Relaxed structures from a DFT study of these cases:
- a Si dangling bond (backed by three C) with added H near the interface of SiO2 on 4H-SiC(11-20)
- a Si dangling bond (backed by three C) near the interface of SiO2 on 4H-SiC(11-20)

They can include metastable forms and reference structures, such as a clean host or a free molecule. Learned potentials proposed many of the starting structures, and made any amorphous part.

A periodic cell (C80H4O57Si106), relaxed in r2SCAN:
247
Lattice="10.6618 0 0 0 10.0772 0 0.455 0.5969 26.1351" pbc="T T T"
Si 6.389 7.612 0.449
C 8.079 2.101 0.531
Si 2.84 0.168 0.637
Si 8.195 0.205 0.553
C 2.826 2.099 0.595
C 4.581 7.122 0.642
Si 4.574 5.214 0.711
C 10.065 7.229 0.704
C 1.125 9.514 0.739
O 5.576 10.08 0.689
Si 1.019 2.646 0.78
Si 6.295 2.698 0.796
C 0.931 4.541 0.781
C 6.328 4.575 0.806
Si 9.918 5.356 0.76
Si 1.194 7.672 0.888
Si 9.001 2.747 2.129
C 7.25 7.163 2.123
Si 0.103 0.188 2.184
Si 3.665 2.724 2.204
C 3.671 4.599 2.236
Si 3.725 7.75 2.25
Si 9.035 7.793 2.183
C 8.971 9.678 2.164
Si 5.309 0.277 2.29
C 0.101 2.073 2.262
C 5.418 2.123 2.331
C 9.012 4.647 2.25
Si 1.899 5.191 2.288
Si 7.234 5.261 2.274
C 3.605 9.647 2.269
C 1.986 7.055 2.377
Si 8.103 0.231 3.717
C 8.114 2.124 3.714
Si 6.366 7.768 3.71
C 6.331 9.657 3.707
Si 2.734 0.197 3.778
C 2.761 2.093 3.753
Si 0.985 2.708 3.798
Si 6.338 2.748 3.808
C 0.997 4.59 3.814
C 6.344 4.631 3.806
Si 4.567 5.239 3.779
Si 9.892 5.242 3.79
C 4.605 7.133 3.77
C 9.893 7.143 3.753
Si 1.017 7.745 3.813
C 0.973 9.634 3.758
Si 0.098 0.196 5.302
Si 5.442 0.203 5.291
C 0.106 2.087 5.328
C 5.448 2.097 5.327
Si 3.665 2.716 5.298
Si 8.999 2.723 5.289
C 3.674 4.606 5.314
C 9.004 4.612 5.322
Si 1.897 5.232 5.334
Si 7.232 5.252 5.327
C 1.906 7.128 5.34
C 7.239 7.146 5.276
Si 3.686 7.756 5.303
Si 9.008 7.766 5.292
C 3.663 9.646 5.302
C 8.982 9.657 5.275
Si 2.779 0.195 6.845
Si 8.109 0.2 6.828
C 2.78 2.09 6.839
C 8.111 2.094 6.835
C 4.572 7.128 6.836
C 9.898 7.135 6.837
Si 6.346 7.756 6.825
C 1 9.643 6.843
C 6.333 9.643 6.827
Si 1.002 2.712 6.863
Si 6.335 2.718 6.861
C 1.01 4.601 6.868
C 6.343 4.608 6.86
Si 4.567 5.234 6.852
Si 9.897 5.237 6.853
Si 1.014 7.754 6.862
Si 5.447 0.192 8.378
Si 10.777 0.194 8.388
C 5.448 2.087 8.398
C 10.776 2.088 8.406
Si 3.669 2.709 8.38
Si 9.002 2.713 8.384
C 3.68 4.598 8.391
C 9.011 4.602 8.388
Si 1.904 5.23 8.402
Si 7.235 5.233 8.392
C 1.907 7.126 8.394
C 7.238 7.128 8.366
Si 3.684 7.747 8.374
Si 9.013 7.753 8.377
C 3.671 9.636 8.381
C 8.999 9.642 8.37
C 2.779 2.077 9.909
C 8.111 2.084 9.926
Si 6.336 2.706 9.942
C 1.021 4.595 9.944
C 6.352 4.595 9.934
Si 4.575 5.222 9.93
Si 9.907 5.228 9.922
C 4.581 7.116 9.899
C 9.911 7.123 9.914
Si 1.022 7.748 9.93
Si 6.356 7.746 9.908
C 1.002 9.64 9.931
C 6.336 9.636 9.917
Si 2.781 10.261 9.923
Si 8.113 10.266 9.915
Si 1.005 2.708 9.951
Si 3.663 2.693 11.442
C 7.272 7.118 11.437
Si 3.697 7.726 11.432
C 5.439 2.08 11.485
C 10.768 2.094 11.511
Si 8.997 2.705 11.466
C 3.69 4.576 11.469
C 9.028 4.594 11.458
Si 1.923 5.224 11.481
Si 7.25 5.221 11.466
C 1.921 7.118 11.459
Si 9.042 7.749 11.457
C 3.67 9.616 11.461
C 8.999 9.636 11.453
Si 5.436 10.264 11.46
Si 10.775 10.272 11.477
C 2.734 2.045 12.922
C 4.643 7.045 12.904
C 8.081 2.057 13.002
Si 6.327 2.696 13.043
C 6.374 4.579 13.024
Si 4.593 5.167 13.018
Si 9.945 5.241 12.976
C 9.947 7.124 13.004
Si 6.378 7.747 12.953
Si 1.067 7.753 13.014
C 0.993 9.629 13.013
C 6.3 9.637 12.992
Si 2.76 10.242 12.999
Si 8.079 10.237 12.991
Si 1.016 2.734 13.06
C 1.078 4.631 13.055
Si 3.853 7.686 14.405
Si 3.566 2.597 14.45
Si 8.976 2.736 14.452
C 9.033 4.616 14.487
Si 7.282 5.304 14.503
C 2.07 7.212 14.534
C 7.257 7.163 14.498
Si 9.015 7.71 14.531
C 3.716 9.527 14.492
C 8.984 9.566 14.472
Si 10.696 10.222 14.519
C 5.356 2.039 14.57
C 10.723 2.043 14.58
C 3.725 4.5 14.615
Si 1.99 5.332 14.609
Si 5.447 10.22 14.59
H 8.491 9.943 15.377
H 2.876 2.074 15.644
O 4.754 7.259 15.741
O 0.957 5.07 15.837
O 3.058 9.476 15.821
O 6.197 9.457 15.847
O 5.484 2.683 15.886
O 6.434 5.007 15.869
Si 10.011 5.321 15.924
O 9.694 6.932 15.858
O 0.558 9.466 15.873
O 8.474 2.337 15.983
O 0.364 2.45 15.975
Si 4.996 4.269 16.018
Si 6.295 7.808 15.975
Si 1.781 8.404 15.971
Si 9.721 2.807 16.943
O 9.608 4.425 17.229
O 1.668 7.583 17.349
O 6.958 7.436 17.414
O 4.402 4.546 17.483
O 9.8 2.046 18.329
Si 7.203 8.018 18.921
Si 1.754 7.736 18.953
O 8.639 8.781 18.978
Si 4.569 4.226 19.051
O 3.326 8.004 19.217
O 5.906 8.954 19.171
O 3.944 2.807 19.413
O 0.655 8.851 19.373
O 6.116 4.196 19.472
O 3.826 10.4 19.599
O 1.434 6.408 19.839
Si 9.403 2.066 19.89
O 3.811 5.339 19.916
Si 4.449 8.961 19.856
Si 9.857 9.146 20.004
O 7.852 2.395 20.084
O 7.24 6.94 20.124
Si 3.36 1.643 20.333
O 9.733 0.606 20.439
O 1.761 1.831 20.359
O 10.243 3.145 20.746
Si 6.918 3.536 20.713
Si 2.506 5.656 20.808
Si 1.054 2.897 21.343
O 1.839 4.31 21.386
O 7.724 4.738 21.411
O 9.721 8.37 21.401
O 4.619 8.599 21.421
Si 7.197 6.247 21.592
O 5.991 2.88 21.839
O 3.815 1.584 21.883
O 3.032 6.569 22.045
O 5.679 6.309 22.175
Si 4.431 7.322 22.397
O 8.162 6.901 22.71
Si 5.048 2.028 22.819
O 1.06 2.252 22.835
Si 9.002 8.271 22.834
O 7.974 9.46 23.218
O 5.793 0.75 23.463
O 4.424 7.871 23.913
O 10.193 8.207 23.941
O 8.007 1.902 24.03
O 4.51 2.954 24.016
O 10.003 3.66 24.035
Si 0.847 3.094 24.192
Si 7.228 10.544 24.175
O 2.187 4.025 24.371
O 7.576 4.465 24.42
Si 8.613 3.213 24.757
Si 3.623 3.689 25.129
O 7.435 7.284 25.328
Si 10.445 8.96 25.339
Si 3.965 8.347 25.376
O 9.442 10.215 25.426
O 4.302 5.122 25.531
Si 7.772 5.692 25.477
O 1.146 9.888 25.462
O 3.884 9.983 25.485
O 0.753 2.431 25.67
O 9.387 5.595 25.661
O 2.501 7.699 25.724
H 5.976 2.877 25.763
H 1.916 5.533 26.048
C 7.085 10.042 26.082
